Relaxed structures: Pm-3m Ti3AlN(100) on P63/mmc Ta2GaC(0001)

6 cells of Ti3AlN(100) on 12 of Ta2GaC(0001), with [012] along [11-20]; the film is strained by +2.6% and −4.2% in the plane and +1.2% along its normal. The learned potential PET-MAD placed the film on the substrate, for up to three pairs of terminations. DFT then relaxed up to 6 Å on each side of the interface, with the rest of the substrate held and the rest of the film rigid, and the same atoms of each slab alone.

The interface (18 Al, 24 C, 24 Ga, 18 N, 48 Ta and 54 Ti atoms), relaxed in r2SCAN+rVV10:
186
Lattice="-9.2897 0 0 3.0966 -10.7269 0 0 0 38.4" pbc="T T F"
Ga -6.191 -8.939 7.055
Ga -3.094 -8.939 7.055
Ga 0.002 -8.939 7.055
Ga -4.643 -6.258 7.055
Ga -1.546 -6.258 7.055
Ga 1.55 -6.258 7.055
Ga -6.191 -3.576 7.055
Ga -3.094 -3.576 7.055
Ga 0.002 -3.576 7.055
Ga -7.739 -0.894 7.055
Ga -4.643 -0.894 7.055
Ga -1.546 -0.894 7.055
Ta -4.644 -9.828 9.181
Ta -1.547 -9.828 9.181
Ta 1.55 -9.828 9.181
Ta -6.192 -7.147 9.181
Ta -3.095 -7.147 9.181
Ta 0.001 -7.147 9.181
Ta -7.74 -4.465 9.181
Ta -4.644 -4.465 9.181
Ta -1.547 -4.465 9.181
Ta -6.192 -1.783 9.181
Ta -3.095 -1.783 9.181
Ta 0.001 -1.783 9.181
C -6.191 -10.723 10.417
C -3.095 -10.723 10.417
C 0.002 -10.723 10.417
C -4.643 -8.042 10.417
C -1.546 -8.042 10.417
C 1.55 -8.042 10.417
C -6.191 -5.36 10.417
C -3.095 -5.36 10.417
C 0.002 -5.36 10.417
C -7.739 -2.678 10.417
C -4.643 -2.678 10.417
C -1.546 -2.678 10.417
Ta -6.193 -8.935 11.674
Ta -3.097 -8.935 11.674
Ta 0 -8.935 11.674
Ta -4.645 -6.253 11.674
Ta -1.548 -6.253 11.674
Ta 1.548 -6.253 11.674
Ta -6.193 -3.571 11.674
Ta -3.097 -3.571 11.674
Ta 0 -3.571 11.674
Ta -7.741 -0.89 11.674
Ta -4.645 -0.89 11.674
Ta -1.548 -0.89 11.674
Ga -4.645 -9.833 13.827
Ga -1.548 -9.833 13.827
Ga 1.548 -9.833 13.827
Ga -6.193 -7.151 13.827
Ga -3.097 -7.151 13.827
Ga 0 -7.151 13.827
Ga -7.741 -4.47 13.827
Ga -4.645 -4.47 13.827
Ga -1.548 -4.47 13.827
Ga -6.193 -1.788 13.827
Ga -3.097 -1.788 13.827
Ga 0 -1.788 13.827
Ta -6.192 -8.916 16.019
Ta -3.105 -8.915 15.987
Ta 0.007 -8.916 15.993
Ta -1.52 -6.26 15.988
Ta 1.558 -6.257 15.988
Ta -4.638 -6.249 15.982
Ta -6.214 -3.551 15.966
Ta -3.091 -3.566 15.951
Ta -0.002 -3.572 15.97
Ta -7.764 -0.862 15.984
Ta -4.666 -0.866 15.967
Ta -1.557 -0.863 15.981
C -3.123 -10.695 17.209
C 3.085 -10.714 17.239
C -4.646 -8.028 17.241
C -1.535 -8.03 17.245
C 0.042 -5.385 17.243
C -6.173 -5.341 17.202
C -3.087 -5.347 17.206
C -7.764 -2.677 17.206
C -1.564 -2.687 17.2
C -4.7 -2.636 17.166
C -3.113 -0.012 17.214
C 1.571 -8.054 17.261
Ta -1.534 -9.825 18.416
Ta -3.083 -7.105 18.439
Ta -1.497 -4.504 18.421
Ta -4.628 -4.403 18.38
Ta -3.138 -1.839 18.4
Ta -0.043 -1.82 18.421
Ta -6.273 -1.735 18.443
Ta 1.533 -9.888 18.514
Ta -4.677 -9.797 18.503
Ta 0.059 -7.203 18.534
Ta -6.17 -7.114 18.508
Ta -7.713 -4.478 18.454
Al -5.037 -2.486 20.738
Ti -2.899 -10.456 20.823
Al -0.303 -9.183 20.817
Ti -1.546 -6.529 20.843
Al 1.497 -6.01 20.792
Al -2.561 -3.882 20.784
Ti 0.233 -3.433 20.771
Al -8.934 -0.507 20.801
Ti 2.471 -8.613 20.921
Al -4.078 -7.931 20.879
Ti -4.983 -5.407 20.912
Ti -2.417 -1.034 20.914
N 0.876 -3.215 22.817
Ti -7.164 -1.587 22.795
N -3.194 -10.428 22.917
N -1.254 -6.75 22.925
Ti -6.727 -4.312 22.857
Ti 1.358 -10.272 23.034
Ti -5.053 -9.649 22.967
Ti -2.244 -8.567 23
N 2.433 -8.586 22.98
Ti 0.61 -7.576 22.984
Ti -5.782 -6.902 23.018
N -4.871 -5.024 22.965
Ti -0.296 -4.931 23.002
Ti -3.832 -3.192 23.026
Ti -0.859 -2.193 22.986
N -2.696 -1.404 22.97
Ti -4.458 -0.484 22.985
Ti -3.07 -5.875 23.067
Ti -3.296 -10.427 25.022
Al -0.437 -9.443 25.048
Ti 2.418 -8.584 25.047
Al -4.021 -7.708 25.049
Ti -1.167 -6.765 25.033
Al 1.619 -5.884 25.024
Ti -4.896 -5.014 25.045
Al -1.985 -4.078 25.046
Ti -8.319 -3.189 24.989
Al -5.576 -2.324 25.029
Ti -2.739 -1.382 25.049
Al 0.121 -0.541 25.039
N -3.26 -10.355 27.099
Ti 1.387 -10.356 27.11
Ti -5.068 -9.464 27.11
Ti -2.226 -8.568 27.11
N 2.417 -8.567 27.099
Ti 0.609 -7.676 27.11
Ti -5.839 -6.781 27.11
N -1.195 -6.779 27.099
Ti -3.003 -5.889 27.11
N -4.808 -4.992 27.099
Ti -0.161 -4.993 27.11
Ti -6.616 -4.101 27.11
Ti -3.774 -3.205 27.11
N 0.869 -3.204 27.099
Ti -0.939 -2.313 27.11
Ti -7.387 -1.417 27.11
N -2.744 -1.416 27.099
Ti -4.552 -0.525 27.11
Ti -3.256 -10.356 29.174
Al -0.417 -9.461 29.183
Ti 2.421 -8.568 29.174
Al -4.029 -7.673 29.183
Ti -1.191 -6.78 29.174
Al 1.648 -5.886 29.183
Ti -4.804 -4.992 29.174
Al -1.965 -4.098 29.183
Ti 0.873 -3.205 29.174
Al -5.578 -2.31 29.183
Ti -2.74 -1.417 29.174
Al 0.099 -0.522 29.183
Ti 1.387 -10.358 31.066
Ti -5.061 -9.462 31.061
Ti -2.226 -8.57 31.066
Ti 0.616 -7.674 31.061
Ti -5.839 -6.782 31.066
Ti -2.997 -5.886 31.061
Ti -0.162 -4.994 31.066
Ti -6.609 -4.099 31.061
Ti -3.774 -3.206 31.066
Ti -0.932 -2.311 31.061
Ti -7.387 -1.419 31.066
Ti -4.545 -0.523 31.061
N -3.256 -10.359 31.396
N 2.421 -8.571 31.396
N -1.192 -6.784 31.396
N -4.804 -4.996 31.396
N 0.873 -3.208 31.396
N -2.74 -1.42 31.396

The strained slab of Pm-3m Ti3AlN(100) alone (18 Al, 18 N and 54 Ti atoms), relaxed in r2SCAN+rVV10:
90
Lattice="-9.2897 0 0 3.0966 -10.7269 0 0 0 24" pbc="T T F"
Ti -3.29 -10.353 6.794
Al -0.451 -9.459 6.814
Ti 2.387 -8.566 6.794
Al -4.064 -7.672 6.814
Ti -1.226 -6.778 6.794
Al 1.613 -5.884 6.814
Ti -4.838 -4.99 6.794
Al -2 -4.096 6.814
Ti 0.839 -3.202 6.794
Al -5.612 -2.308 6.814
Ti -2.774 -1.414 6.794
Al 0.065 -0.52 6.814
N -3.29 -10.353 8.797
N 2.387 -8.565 8.797
N -1.226 -6.777 8.797
N -4.838 -4.99 8.797
N 0.839 -3.202 8.797
N -2.774 -1.414 8.797
Ti 1.355 -10.353 8.87
Ti -5.096 -9.459 8.85
Ti -2.258 -8.565 8.87
Ti 0.581 -7.671 8.85
Ti -5.871 -6.777 8.87
Ti -3.032 -5.884 8.85
Ti -0.194 -4.99 8.87
Ti -6.645 -4.096 8.85
Ti -3.806 -3.202 8.87
Ti -0.968 -2.308 8.85
Ti -7.419 -1.414 8.87
Ti -4.58 -0.52 8.85
Ti -3.29 -10.353 10.868
Al -0.451 -9.459 10.881
Ti 2.387 -8.566 10.868
Al -4.064 -7.671 10.881
Ti -1.226 -6.778 10.868
Al 1.613 -5.883 10.881
Ti -4.839 -4.99 10.868
Al -2 -4.096 10.881
Ti 0.838 -3.202 10.868
Al -5.612 -2.308 10.881
Ti -2.774 -1.414 10.868
Al 0.065 -0.52 10.881
N -3.289 -10.351 12.931
Ti 1.357 -10.353 12.941
Ti -5.098 -9.46 12.942
Ti -2.256 -8.565 12.941
N 2.388 -8.564 12.931
Ti 0.579 -7.673 12.942
Ti -5.869 -6.777 12.941
N -1.225 -6.776 12.931
Ti -3.033 -5.885 12.942
N -4.838 -4.988 12.931
Ti -0.191 -4.989 12.941
Ti -6.646 -4.097 12.942
Ti -3.804 -3.201 12.941
N 0.839 -3.2 12.931
Ti -0.969 -2.309 12.942
Ti -7.417 -1.414 12.941
N -2.773 -1.412 12.931
Ti -4.582 -0.521 12.942
Ti -3.285 -10.352 15.006
Al -0.447 -9.458 15.015
Ti 2.392 -8.565 15.006
Al -4.059 -7.67 15.015
Ti -1.221 -6.777 15.006
Al 1.618 -5.882 15.015
Ti -4.834 -4.989 15.006
Al -1.995 -4.094 15.015
Ti 0.843 -3.201 15.006
Al -5.607 -2.306 15.015
Ti -2.769 -1.413 15.006
Al 0.069 -0.518 15.015
Ti 1.357 -10.354 16.898
Ti -5.091 -9.458 16.893
Ti -2.256 -8.566 16.898
Ti 0.586 -7.67 16.893
Ti -5.868 -6.778 16.898
Ti -3.026 -5.883 16.893
Ti -0.191 -4.99 16.898
Ti -6.639 -4.095 16.893
Ti -3.804 -3.203 16.898
Ti -0.962 -2.307 16.893
Ti -7.417 -1.415 16.898
Ti -4.575 -0.519 16.893
N -3.286 -10.355 17.228
N 2.391 -8.568 17.228
N -1.221 -6.78 17.228
N -4.834 -4.992 17.228
N 0.843 -3.204 17.228
N -2.77 -1.417 17.228

The interface (18 Al, 24 C, 24 Ga, 18 N, 48 Ta and 54 Ti atoms), relaxed in r2SCAN+rVV10:
186
Lattice="-9.2897 0 0 3.0966 -10.7269 0 0 0 38.4" pbc="T T F"
Ga -6.191 -8.939 7.144
Ga -3.094 -8.939 7.144
Ga 0.002 -8.939 7.144
Ga -4.643 -6.258 7.144
Ga -1.546 -6.258 7.144
Ga 1.55 -6.258 7.144
Ga -6.191 -3.576 7.144
Ga -3.094 -3.576 7.144
Ga 0.002 -3.576 7.144
Ga -7.739 -0.894 7.144
Ga -4.643 -0.894 7.144
Ga -1.546 -0.894 7.144
Ta -4.644 -9.828 9.269
Ta -1.547 -9.828 9.269
Ta 1.55 -9.828 9.269
Ta -6.192 -7.147 9.269
Ta -3.095 -7.147 9.269
Ta 0.001 -7.147 9.269
Ta -7.74 -4.465 9.269
Ta -4.644 -4.465 9.269
Ta -1.547 -4.465 9.269
Ta -6.192 -1.783 9.269
Ta -3.095 -1.783 9.269
Ta 0.001 -1.783 9.269
C -6.191 -10.723 10.505
C -3.095 -10.723 10.505
C 0.002 -10.723 10.505
C -4.643 -8.042 10.505
C -1.546 -8.042 10.505
C 1.55 -8.042 10.505
C -6.191 -5.36 10.505
C -3.095 -5.36 10.505
C 0.002 -5.36 10.505
C -7.739 -2.678 10.505
C -4.643 -2.678 10.505
C -1.546 -2.678 10.505
Ta -6.193 -8.935 11.762
Ta -3.097 -8.935 11.762
Ta 0 -8.935 11.762
Ta -4.645 -6.253 11.762
Ta -1.548 -6.253 11.762
Ta 1.548 -6.253 11.762
Ta -6.193 -3.571 11.762
Ta -3.097 -3.571 11.762
Ta 0 -3.571 11.762
Ta -7.741 -0.89 11.762
Ta -4.645 -0.89 11.762
Ta -1.548 -0.89 11.762
Ga -4.645 -9.833 13.916
Ga -1.548 -9.833 13.916
Ga 1.548 -9.833 13.916
Ga -6.193 -7.151 13.916
Ga -3.097 -7.151 13.916
Ga 0 -7.151 13.916
Ga -7.741 -4.47 13.916
Ga -4.645 -4.47 13.916
Ga -1.548 -4.47 13.916
Ga -6.193 -1.788 13.916
Ga -3.097 -1.788 13.916
Ga 0 -1.788 13.916
Ta -6.232 -3.567 16.025
Ta -3.077 -3.58 16.003
Ta -4.68 -0.841 16.025
Ta -6.179 -8.921 16.119
Ta -3.095 -8.904 16.14
Ta -0.005 -8.909 16.104
Ta -4.608 -6.264 16.064
Ta -1.494 -6.294 16.096
Ta 1.56 -6.263 16.081
Ta 0.022 -3.58 16.068
Ta -7.786 -0.857 16.089
Ta -1.55 -0.873 16.057
C -4.717 -2.634 17.157
C -3.156 -10.674 17.303
C 1.568 -8.051 17.34
C 0.1 -5.405 17.342
C -6.169 -5.334 17.259
C -3.05 -5.349 17.276
C -7.791 -2.67 17.305
C -1.567 -2.697 17.252
C -3.132 -0.002 17.263
C -0.014 -0.009 17.343
C -1.529 -8.062 17.426
C -4.6 -8.016 17.364
Ta -4.603 -4.368 18.374
Ta -3.173 -1.865 18.376
Ta 1.508 -9.902 18.546
Ta -6.14 -7.095 18.543
Ta -1.431 -4.528 18.454
Ta -6.312 -1.716 18.451
Ta -1.571 -9.938 18.607
Ta -3.044 -7.032 18.637
Ta -7.627 -4.432 18.636
Ta -0.13 -1.85 18.608
Ta -4.726 -9.776 18.701
Ta 0.107 -7.222 18.71
Ti -5.093 -5.457 20.781
Ti -2.562 -3.762 20.771
Ti -5.226 -2.541 20.762
Ti -2.545 -0.851 20.77
N -4.478 -0.384 20.84
N -5.023 -9.552 20.892
Ti 2.359 -8.578 20.886
N 0.459 -7.511 20.894
N -3.173 -5.941 20.861
N -6.707 -4.119 20.888
N -1.039 -2.226 20.862
Ti -0.662 -9.108 20.997
Ti -3.901 -7.941 21.027
Ti -1.26 -6.274 20.977
Ti 1.557 -5.887 21.041
Ti -9.118 -0.551 21.009
Ti -3.247 -10.629 21.088
Ti 0.694 -3.281 21.051
Al 1.348 -10.267 23.026
Ti -5.192 -9.524 23.019
Ti 0.573 -7.614 23.023
Al -5.903 -6.837 23.026
Ti -3.173 -5.802 23.009
Ti -6.477 -4.149 23.009
Ti -1.22 -2.244 23.004
Al -7.406 -1.489 23.041
Ti -4.42 -0.544 23.008
Al -2.28 -8.551 23.096
Al -0.256 -4.906 23.08
Al -3.853 -3.186 23.155
Ti -3.333 -10.409 25.028
Ti 0.811 -3.196 24.986
N -5.112 -9.463 25.093
Ti -0.524 -9.393 25.093
Ti 2.356 -8.567 25.107
Ti -4.046 -7.703 25.072
N 0.548 -7.635 25.098
Ti -1.23 -6.677 25.057
N -3.058 -5.87 25.084
Ti 1.616 -5.879 25.074
Ti -4.876 -5.031 25.146
N -6.669 -4.089 25.078
Ti -2.093 -4.025 25.145
Ti -5.582 -2.336 25.132
N -0.994 -2.283 25.072
N -4.608 -0.498 25.078
Ti 0.032 -0.512 25.085
Ti -2.784 -1.335 25.157
Al 1.329 -10.335 27.139
Al -2.283 -8.547 27.139
Al -5.896 -6.759 27.139
Al -0.219 -4.971 27.139
Al -3.832 -3.184 27.139
Al -7.444 -1.396 27.139
Ti -5.122 -9.444 27.16
Ti 0.555 -7.657 27.16
Ti -3.057 -5.869 27.16
Ti -6.67 -4.081 27.16
Ti -0.993 -2.293 27.16
Ti -4.606 -0.505 27.16
Ti -3.323 -10.338 29.232
N -5.126 -9.44 29.228
Ti -0.478 -9.443 29.21
Ti 2.354 -8.55 29.232
Ti -4.091 -7.655 29.21
N 0.551 -7.652 29.228
Ti -1.259 -6.763 29.232
N -3.062 -5.864 29.228
Ti 1.586 -5.867 29.21
Ti -4.871 -4.975 29.232
N -6.675 -4.076 29.228
Ti -2.027 -4.079 29.21
Ti 0.806 -3.187 29.232
Ti -5.639 -2.292 29.21
N -0.998 -2.288 29.228
Ti -2.807 -1.399 29.232
N -4.61 -0.5 29.228
Ti 0.038 -0.504 29.21
Al 1.327 -10.336 31.203
Al -2.286 -8.548 31.203
Al -5.899 -6.76 31.203
Al -0.222 -4.972 31.203
Al -3.834 -3.185 31.203
Al -7.447 -1.397 31.203
Ti -5.127 -9.443 31.257
Ti 0.55 -7.655 31.257
Ti -3.063 -5.868 31.257
Ti -6.676 -4.08 31.257
Ti -0.999 -2.292 31.257
Ti -4.611 -0.504 31.257

The strained slab of Pm-3m Ti3AlN(100) alone (18 Al, 18 N and 54 Ti atoms), relaxed in r2SCAN+rVV10:
90
Lattice="-9.2897 0 0 3.0966 -10.7269 0 0 0 24" pbc="T T F"
N -5.114 -9.42 6.778
N 0.563 -7.632 6.778
N -3.049 -5.845 6.778
N -6.662 -4.057 6.778
N -0.985 -2.269 6.778
N -4.598 -0.481 6.778
Ti -3.308 -10.313 7.084
Ti -0.469 -9.42 7.096
Ti 2.369 -8.526 7.084
Ti -4.082 -7.632 7.096
Ti -1.243 -6.738 7.084
Ti 1.595 -5.844 7.096
Ti -4.856 -4.95 7.084
Ti -2.017 -4.056 7.096
Ti 0.821 -3.162 7.084
Ti -5.63 -2.268 7.096
Ti -2.792 -1.374 7.084
Ti 0.047 -0.48 7.096
Al 1.337 -10.314 8.977
Ti -5.114 -9.42 8.996
Al -2.275 -8.526 8.977
Ti 0.563 -7.632 8.996
Al -5.888 -6.738 8.977
Ti -3.049 -5.844 8.996
Al -0.211 -4.95 8.977
Ti -6.662 -4.057 8.996
Al -3.824 -3.162 8.977
Ti -0.985 -2.269 8.996
Al -7.436 -1.374 8.977
Ti -4.597 -0.481 8.996
Ti -3.307 -10.314 11.063
N -5.114 -9.419 11.056
Ti -0.468 -9.42 11.073
Ti 2.37 -8.526 11.063
Ti -4.08 -7.632 11.073
N 0.564 -7.631 11.056
Ti -1.243 -6.738 11.063
N -3.049 -5.843 11.056
Ti 1.597 -5.844 11.073
Ti -4.855 -4.95 11.063
N -6.662 -4.056 11.056
Ti -2.016 -4.057 11.073
Ti 0.822 -3.163 11.063
Ti -5.629 -2.269 11.073
N -0.985 -2.268 11.056
Ti -2.791 -1.375 11.063
N -4.597 -0.48 11.056
Ti 0.048 -0.481 11.073
Al 1.338 -10.312 13.109
Ti -5.113 -9.422 13.13
Al -2.275 -8.524 13.109
Ti 0.564 -7.634 13.13
Al -5.888 -6.737 13.109
Ti -3.049 -5.846 13.13
Al -0.211 -4.949 13.109
Ti -6.662 -4.058 13.13
Al -3.823 -3.161 13.109
Ti -0.984 -2.27 13.13
Al -7.436 -1.373 13.109
Ti -4.597 -0.483 13.13
Ti -3.315 -10.316 15.202
N -5.118 -9.417 15.198
Ti -0.47 -9.42 15.18
Ti 2.362 -8.528 15.202
Ti -4.083 -7.632 15.18
N 0.559 -7.629 15.198
Ti -1.25 -6.74 15.202
N -3.054 -5.841 15.198
Ti 1.594 -5.845 15.18
Ti -4.863 -4.952 15.202
N -6.666 -4.053 15.198
Ti -2.018 -4.057 15.18
Ti 0.814 -3.164 15.202
Ti -5.631 -2.269 15.18
N -0.989 -2.266 15.198
Ti -2.799 -1.377 15.202
N -4.602 -0.478 15.198
Ti 0.046 -0.481 15.18
Al 1.335 -10.313 17.173
Ti -5.119 -9.421 17.227
Al -2.278 -8.525 17.173
Ti 0.558 -7.633 17.227
Al -5.89 -6.737 17.173
Ti -3.054 -5.845 17.227
Al -0.213 -4.95 17.173
Ti -6.667 -4.057 17.227
Al -3.826 -3.162 17.173
Ti -0.99 -2.269 17.227
Al -7.439 -1.374 17.173
Ti -4.603 -0.481 17.227

The interface (18 Al, 24 C, 24 Ga, 18 N, 48 Ta and 54 Ti atoms), relaxed in r2SCAN+rVV10:
186
Lattice="-9.2897 0 0 3.0966 -10.7269 0 0 0 38.4" pbc="T T F"
Ta -6.189 -8.937 7.149
Ta -3.093 -8.937 7.149
Ta 0.004 -8.937 7.149
Ta -4.641 -6.256 7.149
Ta -1.544 -6.256 7.149
Ta 1.552 -6.256 7.149
Ta -6.189 -3.574 7.149
Ta -3.093 -3.574 7.149
Ta 0.004 -3.574 7.149
Ta -7.737 -0.892 7.149
Ta -4.641 -0.892 7.149
Ta -1.544 -0.892 7.149
C -4.64 -8.044 8.419
C -1.544 -8.044 8.419
C 1.553 -8.044 8.419
C -6.189 -5.363 8.419
C -3.092 -5.363 8.419
C 0.005 -5.363 8.419
C -7.737 -2.681 8.419
C -4.64 -2.681 8.419
C -1.544 -2.681 8.419
C -9.285 0.001 8.419
C -6.189 0.001 8.419
C -3.092 0.001 8.419
Ta -4.643 -9.831 9.659
Ta -1.546 -9.831 9.659
Ta 1.55 -9.831 9.659
Ta -6.191 -7.15 9.659
Ta -3.095 -7.15 9.659
Ta 0.002 -7.15 9.659
Ta -7.739 -4.468 9.659
Ta -4.643 -4.468 9.659
Ta -1.546 -4.468 9.659
Ta -6.191 -1.786 9.659
Ta -3.095 -1.786 9.659
Ta 0.002 -1.786 9.659
Ga -6.193 -8.939 11.791
Ga -3.097 -8.939 11.791
Ga 0 -8.939 11.791
Ga -4.645 -6.257 11.791
Ga -1.548 -6.257 11.791
Ga 1.548 -6.257 11.791
Ga -6.193 -3.576 11.791
Ga -3.097 -3.576 11.791
Ga 0 -3.576 11.791
Ga -7.742 -0.894 11.791
Ga -4.645 -0.894 11.791
Ga -1.548 -0.894 11.791
Ta -6.193 -7.163 13.937
Ta -3.09 -7.172 13.931
Ta -0.005 -7.153 13.94
Ta -7.754 -4.461 13.943
Ta -4.645 -4.477 13.934
Ta -1.552 -4.467 13.941
Ta -6.215 -1.792 13.946
Ta -4.663 -9.849 13.952
Ta -1.558 -9.848 13.953
Ta 1.54 -9.849 13.961
Ta -3.1 -1.795 13.954
Ta -0.023 -1.788 13.966
C -3.081 -5.378 15.149
C -4.629 -8.062 15.168
C -1.552 -8.049 15.167
C 1.548 -8.043 15.171
C -6.185 -5.361 15.163
C -0.016 -5.355 15.164
C -7.767 -2.669 15.192
C -4.656 -2.69 15.16
C -1.562 -2.669 15.203
C -6.198 -0.007 15.179
C -3.089 -0.008 15.191
C -0.028 0 15.209
Ta -6.189 -8.919 16.394
Ta -3.086 -8.946 16.41
Ta 0.001 -8.931 16.375
Ta -4.632 -6.262 16.353
Ta -1.556 -6.266 16.393
Ta 1.54 -6.231 16.353
Ta -6.203 -3.564 16.366
Ta -3.111 -3.593 16.377
Ta -0.02 -3.577 16.398
Ta -7.756 -0.869 16.396
Ta -4.643 -0.912 16.375
Ta -1.556 -0.893 16.481
Ga -6.135 -6.954 18.502
Ga -4.721 -4.65 18.517
Ga -1.276 -10.029 18.601
Ga 1.645 -9.746 18.634
Ga -4.68 -9.532 18.625
Ga -2.7 -7.367 18.624
Ga 0.244 -7.212 18.555
Ga -1.783 -4.553 18.597
Ga -7.885 -4.47 18.588
Ga -3.215 -2.039 18.639
Ga -6.196 -1.599 18.558
Ga -0.012 -1.783 18.66
Ti -2.756 -9.498 20.739
Ti -0.885 -6.157 20.712
Al -6.568 -5.323 20.711
Ti -7.54 -2.621 20.704
Ti -1.909 -0.781 20.723
Al 0.215 -8.809 20.76
Ti -6.219 -8.216 20.788
Ti -3.709 -4.076 20.828
Al -4.827 -1.542 20.814
Al -5.335 -10.717 20.912
Al -1.061 -3.4 20.904
Al -3.523 -6.904 20.991
Ti -0.693 -10.564 22.8
N -2.512 -9.694 22.831
Ti 1.333 -7.105 22.753
N -0.413 -6.134 22.783
Ti 0.691 -4.402 22.803
Ti -5.793 -3.384 22.773
N -7.628 -2.57 22.819
N -1.963 -0.764 22.839
Ti 2.151 -9.748 22.883
Ti -4.328 -8.786 22.933
N -6.128 -7.925 22.859
Ti -1.522 -7.889 22.864
Ti -5.171 -6.075 22.923
Ti -2.218 -5.21 22.945
N -4.019 -4.327 22.878
Ti -3.004 -2.498 22.908
Ti -0.151 -1.713 22.942
Ti -6.638 -0.742 22.868
Al -5.332 -10.603 24.945
Ti -2.45 -9.697 24.933
Al 0.328 -8.805 24.92
Ti -6.218 -7.911 24.946
Al -3.278 -7.006 24.946
Ti -0.354 -6.136 24.916
Al -6.892 -5.232 24.942
Ti -4.127 -4.298 24.949
Al -1.181 -3.448 24.942
Ti -7.59 -2.578 24.928
Al -4.823 -1.64 24.936
Ti -2.04 -0.75 24.94
Ti -0.695 -10.593 27.018
N -2.499 -9.696 27.008
Ti 2.147 -9.697 27.018
Ti -4.308 -8.805 27.018
N -6.112 -7.908 27.008
Ti -1.466 -7.909 27.018
Ti 1.37 -7.017 27.018
Ti -5.078 -6.122 27.018
N -0.435 -6.12 27.008
Ti -2.243 -5.229 27.018
N -4.048 -4.333 27.008
Ti 0.599 -4.334 27.018
Ti -5.856 -3.442 27.018
N -7.66 -2.545 27.008
Ti -3.014 -2.546 27.018
Ti -0.179 -1.654 27.018
Ti -6.627 -0.758 27.018
N -1.983 -0.757 27.008
Al -5.333 -10.59 29.091
Ti -2.495 -9.697 29.083
Al 0.344 -8.802 29.091
Ti -6.108 -7.909 29.083
Al -3.269 -7.014 29.091
Ti -0.431 -6.121 29.083
Al -6.882 -5.227 29.091
Ti -4.044 -4.333 29.083
Al -1.205 -3.439 29.091
Ti -7.656 -2.546 29.083
Al -4.817 -1.651 29.091
Ti -1.979 -0.758 29.083
Ti -0.688 -10.591 30.969
Ti 2.147 -9.698 30.974
Ti -4.301 -8.803 30.969
Ti -1.465 -7.911 30.974
Ti 1.377 -7.015 30.969
Ti -5.078 -6.123 30.974
Ti -2.236 -5.227 30.969
Ti 0.599 -4.335 30.974
Ti -5.849 -3.44 30.969
Ti -3.014 -2.547 30.974
Ti -0.172 -1.652 30.969
Ti -6.627 -0.759 30.974
N -2.496 -9.7 31.304
N -6.108 -7.912 31.304
N -0.431 -6.125 31.304
N -4.044 -4.337 31.304
N -7.657 -2.549 31.304
N -1.98 -0.761 31.304
